Relaxed point defects in HfSe2 (P-3m1)

Each is one defect in a periodic cell, named by the atoms that it adds and removes. Nearby atoms may have rearranged, and its site needn't be the most stable one. Unless it was free, the lattice is the bulk crystal's, which may come from another functional.

Ar in place of one Hf atom (ArHf17Se36, charge -4), relaxed in r2SCAN+rVV10:
54
Lattice="11.2552 0 0 5.6276 9.7473 0 0 0 12.4142" pbc="T T T"
Hf 1.842 3.17 0.012
Hf 9.429 3.171 0
Hf 11.259 6.49 0.015
Hf 9.305 9.744 0.007
Ar 0.002 0.004 0.058
Se 9.378 5.418 1.491
Se 13.142 5.421 1.495
Se 11.262 8.661 1.495
Se 3.766 2.166 1.579
Se 7.507 2.161 1.57
Se 5.628 5.431 1.571
Se 11.26 2.535 1.708
Se 7.806 8.492 1.695
Se 14.721 8.505 1.684
Se 3.749 4.337 4.646
Se 7.51 4.339 4.647
Se 1.876 1.082 4.654
Se 5.63 1.083 4.652
Se 9.386 1.085 4.653
Se 11.255 4.335 4.657
Se 5.634 7.584 4.656
Se 9.383 7.585 4.655
Se 13.136 7.578 4.654
Hf 7.508 0.001 6.2
Hf 5.631 3.248 6.214
Hf 1.882 3.253 6.207
Hf 9.385 3.256 6.21
Hf 7.503 6.492 6.205
Hf 11.257 6.497 6.2
Hf 15.002 6.494 6.207
Hf 5.63 9.746 6.207
Hf 9.379 9.745 6.212
Se 3.75 2.169 7.759
Se 7.505 2.161 7.759
Se 11.253 2.161 7.757
Se 5.631 5.411 7.757
Se 9.377 5.408 7.767
Se 13.138 5.409 7.769
Se 7.502 8.662 7.761
Se 11.256 8.663 7.76
Se 15.008 8.665 7.759
Se 2.135 1.223 10.744
Se 9.116 1.237 10.728
Se 5.631 7.258 10.719
Se 11.264 4.32 10.834
Se 9.384 7.586 10.833
Se 13.125 7.581 10.824
Se 5.628 1.087 10.912
Se 3.748 4.329 10.912
Se 7.512 4.331 10.913
Hf 7.586 0 12.398
Hf 5.635 3.26 12.392
Hf 7.465 6.579 12.405
Hf 15.051 6.578 12.393

Ar in place of one Hf atom (ArHf17Se36, charge -2), loosely relaxed in r2SCAN+rVV10:
54
Lattice="11.2552 0 0 5.6276 9.7473 0 0 0 12.4142" pbc="T T T"
Se 3.812 2.232 1.415
Se 7.448 2.23 1.393
Se 9.379 5.405 1.418
Se 13.112 5.411 1.413
Se 5.619 5.566 1.487
Se 11.305 8.599 1.521
Se 11.265 2.469 1.585
Se 8.461 8.577 1.644
Se 13.993 8.605 1.646
Ar 5.579 9.127 1.899
Se 1.879 1.036 4.648
Se 9.392 1.035 4.646
Se 5.643 1.043 4.661
Se 3.757 4.319 4.654
Se 7.515 4.312 4.666
Se 11.267 4.317 4.658
Se 5.636 7.516 4.715
Se 9.395 7.521 4.719
Se 13.139 7.518 4.728
Hf 1.886 3.213 6.189
Hf 5.633 3.218 6.204
Hf 9.406 3.207 6.191
Hf 5.632 9.711 6.227
Hf 9.379 9.712 6.22
Hf 13.148 9.711 6.226
Hf 3.76 6.455 6.268
Hf 7.509 6.461 6.261
Hf 11.261 6.456 6.258
Se 7.515 2.141 7.747
Se 3.749 2.135 7.752
Se 11.271 2.128 7.754
Se 9.381 5.349 7.777
Se 13.144 5.35 7.781
Se 5.641 5.361 7.801
Se 7.506 8.643 7.785
Se 11.264 8.646 7.77
Se 15.022 8.635 7.79
Se 5.623 1.281 10.655
Se 11.263 4.32 10.727
Se 9.427 7.626 10.694
Se 13.073 7.626 10.697
Se 1.825 1.094 10.813
Se 9.464 1.102 10.806
Se 3.703 4.455 10.809
Se 7.542 4.475 10.829
Se 5.61 7.79 11.041
Hf 7.549 0.192 12.04
Hf 3.719 0.153 12.087
Hf 5.625 3.391 12.303
Hf 11.235 6.441 12.273
Hf 7.5 6.641 12.317
Hf 14.973 6.61 12.29
Hf 9.467 3.197 12.365
Hf 13.067 3.175 12.368

Ar in place of one Hf atom (ArHf17Se36), relaxed in r2SCAN+rVV10:
54
Lattice="11.2552 0 0 5.6276 9.7473 0 0 0 12.4142" pbc="T T T"
Hf 11.228 6.277 0.05
Se 5.639 5.355 1.317
Se 7.644 2.133 1.426
Se 3.652 2.145 1.46
Se 11.235 3.707 1.48
Se 11.259 8.72 1.489
Se 14.605 8.01 1.617
Se 7.902 8.062 1.616
Se 13.334 5.93 1.664
Se 9.139 5.992 1.699
Ar 11.185 0.447 1.843
Se 1.902 1.092 4.673
Se 5.636 1.088 4.663
Se 9.37 1.097 4.683
Se 3.752 4.333 4.657
Se 7.524 4.337 4.658
Se 5.64 7.585 4.658
Se 9.421 7.588 4.741
Se 13.105 7.588 4.737
Se 11.261 4.376 4.751
Hf 0.009 0.009 6.22
Hf 3.769 0.009 6.242
Hf 7.501 0.008 6.244
Hf 1.884 3.254 6.237
Hf 5.64 3.26 6.195
Hf 9.385 3.254 6.246
Hf 3.762 6.504 6.219
Hf 7.511 6.503 6.224
Hf 11.262 6.509 6.318
Se 3.768 2.172 7.772
Se 7.5 2.172 7.778
Se 11.264 2.155 7.782
Se 5.636 5.416 7.762
Se 9.357 5.413 7.799
Se 13.172 5.409 7.792
Se 7.503 8.672 7.769
Se 11.264 8.698 7.819
Se 15.022 8.668 7.763
Se 11.267 4.365 10.625
Se 3.764 4.168 10.71
Se 7.509 4.17 10.72
Se 5.627 7.639 10.701
Se 5.627 0.993 10.789
Se 9.453 7.496 10.758
Se 13.052 7.472 10.759
Se 9.456 0.871 10.912
Se 1.742 0.907 11.004
Hf 3.88 6.432 12
Hf 7.398 6.457 12.001
Hf 9.394 3.021 12.068
Hf 1.897 3.086 12.131
Hf 13.105 9.607 12.282
Hf 9.401 9.661 12.303
Hf 5.644 3.151 12.391

Ar in place of one Hf atom (ArHf17Se36, charge -1, atomic moments summing to 0.7 μB), relaxed in r2SCAN+rVV10:
54
Lattice="11.2552 0 0 5.6276 9.7473 0 0 0 12.4142" pbc="T T T"
Se 3.766 2.197 1.434
Se 7.476 2.23 1.38
Se 13.098 5.403 1.43
Se 9.459 5.374 1.456
Se 5.62 5.537 1.517
Se 11.388 8.552 1.54
Se 11.18 2.627 1.561
Se 8.46 8.466 1.648
Se 14.013 8.594 1.655
Ar 5.592 9.306 1.914
Se 1.898 1.042 4.648
Se 5.639 1.039 4.642
Se 9.383 1.044 4.651
Se 3.766 4.308 4.654
Se 7.515 4.309 4.652
Se 11.265 4.328 4.671
Se 5.642 7.518 4.699
Se 9.412 7.523 4.726
Se 13.127 7.523 4.732
Hf 1.884 3.218 6.19
Hf 5.644 3.206 6.193
Hf 9.397 3.216 6.194
Hf 7.52 6.459 6.249
Hf 5.639 9.714 6.215
Hf 9.393 9.711 6.221
Hf 13.137 9.716 6.223
Hf 3.759 6.457 6.252
Hf 11.263 6.455 6.281
Se 3.75 2.14 7.748
Se 11.267 2.128 7.746
Se 7.523 2.142 7.754
Se 9.379 5.349 7.79
Se 5.64 5.361 7.777
Se 13.154 5.351 7.788
Se 7.509 8.642 7.776
Se 11.268 8.649 7.783
Se 15.024 8.641 7.772
Se 5.593 1.253 10.68
Se 11.269 4.337 10.677
Se 9.411 7.607 10.705
Se 13.115 7.613 10.693
Se 9.471 1.1 10.825
Se 3.738 4.448 10.801
Se 7.461 4.467 10.779
Se 1.78 1.072 10.894
Se 5.622 7.792 11.102
Hf 7.529 0.172 12.044
Hf 3.717 0.127 12.131
Hf 9.371 3.253 12.212
Hf 11.252 6.457 12.217
Hf 13.11 3.222 12.301
Hf 5.614 3.361 12.35
Hf 7.489 6.6 12.336
Hf 14.977 6.58 12.324

Ar in place of one Hf atom (ArHf17Se36), relaxed in HSE06:
54
Lattice="11.2552 0 0 5.6276 9.7473 0 0 0 12.4142" pbc="T T T"
Hf 11.232 6.268 0.046
Se 5.641 5.358 1.291
Se 3.668 2.143 1.446
Se 7.624 2.133 1.417
Se 11.238 3.741 1.472
Se 11.258 8.707 1.475
Se 7.917 8.049 1.599
Se 14.592 8.001 1.605
Se 9.138 6.007 1.686
Se 13.342 5.953 1.656
Ar 11.191 0.433 1.863
Se 1.898 1.094 4.691
Se 5.636 1.081 4.674
Se 9.37 1.1 4.698
Se 3.753 4.339 4.669
Se 7.521 4.341 4.673
Se 5.638 7.583 4.669
Se 9.42 7.591 4.745
Se 13.106 7.591 4.743
Se 11.261 4.37 4.754
Hf 0.008 0.005 6.223
Hf 3.766 0.014 6.246
Hf 7.504 0.012 6.248
Hf 1.887 3.258 6.239
Hf 5.636 3.254 6.195
Hf 9.384 3.257 6.248
Hf 3.76 6.51 6.223
Hf 7.511 6.509 6.227
Hf 11.261 6.506 6.316
Se 3.768 2.177 7.772
Se 7.499 2.178 7.774
Se 11.265 2.157 7.772
Se 5.635 5.414 7.751
Se 9.358 5.416 7.795
Se 13.169 5.414 7.788
Se 7.505 8.675 7.768
Se 11.263 8.695 7.807
Se 15.02 8.671 7.765
Se 11.266 4.356 10.63
Se 3.758 4.162 10.711
Se 7.516 4.161 10.72
Se 5.627 7.649 10.708
Se 5.626 0.981 10.785
Se 9.463 7.491 10.763
Se 13.043 7.47 10.766
Se 9.458 0.868 10.934
Se 1.739 0.902 11.021
Hf 3.88 6.431 11.989
Hf 7.398 6.452 11.987
Hf 9.392 3.018 12.081
Hf 1.899 3.081 12.136
Hf 13.097 9.609 12.281
Hf 9.408 9.658 12.298
Hf 5.643 3.147 12.378

Ar in place of one Hf atom (ArHf17Se36, charge -1, atomic moments summing to 0.7 μB), loosely relaxed in HSE06:
54
Lattice="11.2552 0 0 5.6276 9.7473 0 0 0 12.4142" pbc="T T T"
Se 3.773 2.208 1.42
Se 7.477 2.23 1.352
Se 9.472 5.346 1.436
Se 13.095 5.4 1.414
Se 11.172 2.662 1.549
Se 5.615 5.523 1.51
Se 11.437 8.548 1.532
Se 8.489 8.442 1.642
Se 13.972 8.594 1.652
Ar 5.569 9.311 1.904
Se 1.895 1.04 4.659
Se 5.642 1.04 4.66
Se 9.385 1.045 4.666
Se 3.763 4.31 4.666
Se 7.517 4.307 4.662
Se 11.268 4.322 4.688
Se 5.644 7.52 4.716
Se 9.407 7.524 4.731
Se 13.132 7.523 4.738
Hf 1.888 3.211 6.195
Hf 5.642 3.212 6.195
Hf 9.394 3.213 6.201
Hf 5.639 9.717 6.221
Hf 9.391 9.711 6.222
Hf 13.142 9.712 6.227
Hf 3.76 6.457 6.256
Hf 7.521 6.455 6.251
Hf 11.263 6.457 6.281
Se 3.758 2.137 7.746
Se 7.518 2.139 7.747
Se 11.268 2.132 7.746
Se 13.151 5.35 7.779
Se 5.641 5.363 7.774
Se 9.384 5.351 7.784
Se 7.509 8.637 7.769
Se 11.267 8.648 7.777
Se 15.026 8.638 7.77
Se 5.582 1.255 10.682
Se 11.275 4.343 10.671
Se 9.405 7.609 10.714
Se 13.12 7.613 10.7
Se 9.488 1.086 10.833
Se 3.727 4.453 10.802
Se 7.466 4.478 10.78
Se 1.764 1.063 10.917
Se 5.619 7.788 11.12
Hf 7.527 0.184 12.025
Hf 3.709 0.13 12.142
Hf 9.363 3.256 12.184
Hf 11.242 6.457 12.214
Hf 1.864 3.23 12.286
Hf 5.616 3.367 12.339
Hf 14.974 6.581 12.326
Hf 7.486 6.61 12.353

Ar in place of one Hf atom (ArHf17Se36, charge -2), loosely relaxed in HSE06:
54
Lattice="11.2552 0 0 5.6276 9.7473 0 0 0 12.4142" pbc="T T T"
Se 3.821 2.229 1.405
Se 7.443 2.227 1.384
Se 9.382 5.41 1.421
Se 13.109 5.416 1.413
Se 5.613 5.557 1.478
Se 11.315 8.588 1.519
Se 11.261 2.476 1.567
Se 8.483 8.569 1.631
Se 13.973 8.602 1.638
Ar 5.577 9.117 1.893
Se 1.884 1.036 4.656
Se 5.641 1.041 4.665
Se 9.389 1.036 4.657
Se 3.758 4.318 4.664
Se 7.515 4.313 4.671
Se 11.266 4.316 4.665
Se 5.637 7.511 4.726
Se 9.395 7.521 4.722
Se 13.138 7.52 4.731
Hf 1.885 3.211 6.188
Hf 5.636 3.214 6.199
Hf 9.402 3.209 6.189
Hf 5.635 9.712 6.225
Hf 9.383 9.71 6.219
Hf 13.144 9.711 6.224
Hf 3.757 6.454 6.27
Hf 7.514 6.458 6.263
Hf 11.26 6.455 6.261
Se 3.752 2.136 7.741
Se 7.515 2.141 7.739
Se 11.268 2.13 7.745
Se 9.384 5.344 7.779
Se 13.142 5.345 7.78
Se 5.641 5.354 7.79
Se 7.509 8.643 7.775
Se 11.264 8.646 7.767
Se 15.021 8.639 7.778
Se 5.62 1.292 10.652
Se 11.263 4.319 10.737
Se 9.425 7.62 10.703
Se 13.069 7.621 10.707
Se 1.836 1.101 10.82
Se 9.455 1.114 10.817
Se 3.707 4.462 10.816
Se 7.54 4.481 10.83
Se 5.609 7.781 11.055
Hf 7.536 0.197 12.034
Hf 3.732 0.157 12.082
Hf 5.629 3.397 12.296
Hf 11.232 6.436 12.279
Hf 7.501 6.639 12.324
Hf 14.97 6.612 12.296
Hf 9.458 3.209 12.368
Hf 13.073 3.184 12.371

Ar in place of one Hf atom (ArHf17Se36, charge -4), relaxed in HSE06:
54
Lattice="11.2552 0 0 5.6276 9.7473 0 0 0 12.4142" pbc="T T T"
Hf 3.661 0.005 0
Hf 1.837 3.153 0.004
Hf 9.431 3.165 -0.001
Hf 11.258 6.491 0.025
Ar 0.003 0.004 0.054
Se 9.369 5.411 1.474
Se 13.152 5.41 1.469
Se 11.259 8.674 1.473
Se 3.771 2.172 1.572
Se 7.504 2.165 1.567
Se 5.626 5.421 1.562
Se 11.259 2.549 1.698
Se 7.821 8.486 1.688
Se 14.709 8.498 1.69
Se 1.874 1.078 4.655
Se 5.63 1.082 4.665
Se 9.387 1.08 4.652
Se 3.747 4.336 4.658
Se 7.512 4.338 4.663
Se 11.256 4.331 4.665
Se 5.631 7.588 4.657
Se 9.378 7.584 4.66
Se 13.14 7.579 4.661
Hf 0.001 0.001 6.207
Hf 7.515 0.001 6.201
Hf 1.879 3.245 6.207
Hf 5.63 3.249 6.217
Hf 9.389 3.244 6.211
Hf 3.752 6.499 6.207
Hf 7.498 6.5 6.205
Hf 11.256 6.501 6.197
Hf 9.373 9.744 6.212
Se 9.375 5.407 7.75
Se 3.749 2.167 7.752
Se 7.506 2.161 7.753
Se 11.256 2.16 7.759
Se 5.631 5.415 7.752
Se 13.138 5.41 7.754
Se 7.499 8.666 7.76
Se 11.257 8.667 7.75
Se 15.012 8.666 7.757
Se 2.148 1.232 10.733
Se 9.101 1.245 10.732
Se 5.632 7.243 10.727
Se 11.264 4.324 10.842
Se 9.389 7.586 10.842
Se 13.119 7.579 10.837
Se 5.632 1.072 10.929
Se 3.74 4.34 10.939
Se 7.519 4.336 10.932
Hf 7.602 -0.001 12.407
Hf 5.635 3.254 12.383
Hf 7.462 6.585 12.407
Hf 15.055 6.596 12.402
